Relaxed structures: Mg2Ni3As

In Mg2Ni3As, every Ni atom was replaced by Co, Cu, Pd or Pt. Each began in the structure of Mg2Ni3As, and the atoms and the lattice relaxed within its symmetry.

Mg2Ni3As (R-3m), relaxed in rev-vdW-DF2 (VASP):
{"group": "R-3m", "cell": {"a": 5.022, "c": 11.25}, "sites": [["As", "3a", 0, 0, 0], ["Mg", "6c", 0, 0, 0.375], ["Ni", "9d", 0, 0.5, 0.5]]}

Mg2Ni3As (R-3m), relaxed in MS-PBEl (VASP):
{"group": "R-3m", "cell": {"a": 5.007, "c": 11.215}, "sites": [["As", "3a", 0, 0, 0], ["Mg", "6c", 0, 0, 0.375], ["Ni", "9d", 0, 0.5, 0.5]]}

Mg2Ni3As (R-3m), relaxed in HSE06 (our DFT code):
{"group": "R-3m", "cell": {"a": 5.058, "c": 10.961}, "sites": [["As", "3a", 0, 0, 0], ["Mg", "6c", 0, 0, 0.3736], ["Ni", "9d", 0, 0.5, 0.5]]}

Mg2Co3As (R-3m), spin-polarized, relaxed in PBEsol (our DFT code):
{"group": "R-3m", "cell": {"a": 4.954, "c": 11.116}, "sites": [["As", "3a", 0, 0, 0], ["Co", "9d", 0, 0.5, 0.5], ["Mg", "6c", 0, 0, 0.3762]]}

Mg2Co3As (R-3m), spin-polarized, relaxed in rev-vdW-DF2 (VASP):
{"group": "R-3m", "cell": {"a": 4.988, "c": 11.187}, "sites": [["As", "3a", 0, 0, 0], ["Co", "9d", 0, 0.5, 0.5], ["Mg", "6c", 0, 0, 0.3762]]}

Mg2Co3As (R-3m), spin-polarized, relaxed in MS-PBEl (VASP):
{"group": "R-3m", "cell": {"a": 4.992, "c": 11.28}, "sites": [["As", "3a", 0, 0, 0], ["Co", "9d", 0, 0.5, 0.5], ["Mg", "6c", 0, 0, 0.3767]]}

Mg2Co3As (R-3m), spin-polarized, relaxed in HSE06 (our DFT code) (doubtful):
{"group": "R-3m", "cell": {"a": 5.076, "c": 11.804}, "sites": [["As", "3a", 0, 0, 0], ["Co", "9d", 0, 0.5, 0.5], ["Mg", "6c", 0, 0, 0.3741]]}

Mg2Cu3As (R-3m), relaxed in PBEsol (our DFT code):
{"group": "R-3m", "cell": {"a": 5.012, "c": 12.131}, "sites": [["As", "3a", 0, 0, 0], ["Cu", "9d", 0, 0.5, 0.5], ["Mg", "6c", 0, 0, 0.377]]}

Mg2Cu3As (R-3m), relaxed in rev-vdW-DF2 (VASP):
{"group": "R-3m", "cell": {"a": 5.051, "c": 12.303}, "sites": [["As", "3a", 0, 0, 0], ["Cu", "9d", 0, 0.5, 0.5], ["Mg", "6c", 0, 0, 0.3774]]}

Mg2Cu3As (R-3m), relaxed in MS-PBEl (VASP):
{"group": "R-3m", "cell": {"a": 5.036, "c": 12.188}, "sites": [["As", "3a", 0, 0, 0], ["Cu", "9d", 0, 0.5, 0.5], ["Mg", "6c", 0, 0, 0.3768]]}

Mg2Cu3As (R-3m), relaxed in HSE06 (our DFT code):
{"group": "R-3m", "cell": {"a": 5.091, "c": 12.221}, "sites": [["As", "3a", 0, 0, 0], ["Cu", "9d", 0, 0.5, 0.5], ["Mg", "6c", 0, 0, 0.3762]]}

Mg2Pd3As (R-3m), unstable to distortion according to a learned potential, relaxed in PBEsol (our DFT code):
{"group": "R-3m", "cell": {"a": 5.431, "c": 11.549}, "sites": [["As", "3a", 0, 0, 0], ["Mg", "6c", 0, 0, 0.373], ["Pd", "9d", 0, 0.5, 0.5]]}

Mg2Pd3As (R-3m), unstable to distortion according to a learned potential, relaxed in rev-vdW-DF2 (VASP):
{"group": "R-3m", "cell": {"a": 5.475, "c": 11.636}, "sites": [["As", "3a", 0, 0, 0], ["Mg", "6c", 0, 0, 0.3729], ["Pd", "9d", 0, 0.5, 0.5]]}

Mg2Pd3As (R-3m), unstable to distortion according to a learned potential, relaxed in MS-PBEl (VASP):
{"group": "R-3m", "cell": {"a": 5.451, "c": 11.569}, "sites": [["As", "3a", 0, 0, 0], ["Mg", "6c", 0, 0, 0.3729], ["Pd", "9d", 0, 0.5, 0.5]]}

Mg2Pd3As (R-3m), unstable to distortion according to a learned potential, relaxed in HSE06 (our DFT code):
{"group": "R-3m", "cell": {"a": 5.52, "c": 11.377}, "sites": [["As", "3a", 0, 0, 0], ["Mg", "6c", 0, 0, 0.3712], ["Pd", "9d", 0, 0.5, 0.5]]}

Mg2Pt3As (R-3m), unstable to distortion according to a learned potential, relaxed in PBEsol (our DFT code):
{"group": "R-3m", "cell": {"a": 5.429, "c": 11.707}, "sites": [["As", "3a", 0, 0, 0], ["Mg", "6c", 0, 0, 0.3737], ["Pt", "9d", 0, 0.5, 0.5]]}

Mg2Pt3As (R-3m), unstable to distortion according to a learned potential, relaxed in rev-vdW-DF2 (VASP):
{"group": "R-3m", "cell": {"a": 5.473, "c": 11.781}, "sites": [["As", "3a", 0, 0, 0], ["Mg", "6c", 0, 0, 0.3735], ["Pt", "9d", 0, 0.5, 0.5]]}

Mg2Pt3As (R-3m), unstable to distortion according to a learned potential, relaxed in MS-PBEl (VASP):
{"group": "R-3m", "cell": {"a": 5.416, "c": 11.744}, "sites": [["As", "3a", 0, 0, 0], ["Mg", "6c", 0, 0, 0.374], ["Pt", "9d", 0, 0.5, 0.5]]}

Mg2Pt3As (R-3m), unstable to distortion according to a learned potential, relaxed in HSE06 (our DFT code):
{"group": "R-3m", "cell": {"a": 5.462, "c": 11.613}, "sites": [["As", "3a", 0, 0, 0], ["Mg", "6c", 0, 0, 0.3731], ["Pt", "9d", 0, 0.5, 0.5]]}

Mg2Pt3As (R-3m), held on the lattice of Mg2Ni3As, relaxed in r2SCAN (our DFT code):
{"group": "R-3m", "cell": {"a": 4.994, "c": 11.188}, "sites": [["As", "3a", 0, 0, 0], ["Mg", "6c", 0, 0, 0.3765], ["Pt", "9d", 0, 0.5, 0.5]]}

Mg2Pt3As (R-3m), held on the lattice of Mg2Ni3As, relaxed in PBEsol (our DFT code):
{"group": "R-3m", "cell": {"a": 4.982, "c": 11.163}, "sites": [["As", "3a", 0, 0, 0], ["Mg", "6c", 0, 0, 0.3766], ["Pt", "9d", 0, 0.5, 0.5]]}

Mg2Pt3As (R-3m), held on the lattice of Mg2Ni3As, relaxed in rev-vdW-DF2 (VASP):
{"group": "R-3m", "cell": {"a": 5.022, "c": 11.25}, "sites": [["As", "3a", 0, 0, 0], ["Mg", "6c", 0, 0, 0.3765], ["Pt", "9d", 0, 0.5, 0.5]]}

Mg2Pt3As (R-3m), held on the lattice of Mg2Ni3As, relaxed in MS-PBEl (VASP):
{"group": "R-3m", "cell": {"a": 5.007, "c": 11.215}, "sites": [["As", "3a", 0, 0, 0], ["Mg", "6c", 0, 0, 0.3765], ["Pt", "9d", 0, 0.5, 0.5]]}

Mg2Pt3As (R-3m), held on the lattice of Mg2Ni3As, relaxed in HSE06 (our DFT code):
{"group": "R-3m", "cell": {"a": 5.058, "c": 10.96}, "sites": [["As", "3a", 0, 0, 0], ["Mg", "6c", 0, 0, 0.3765], ["Pt", "9d", 0, 0.5, 0.5]]}
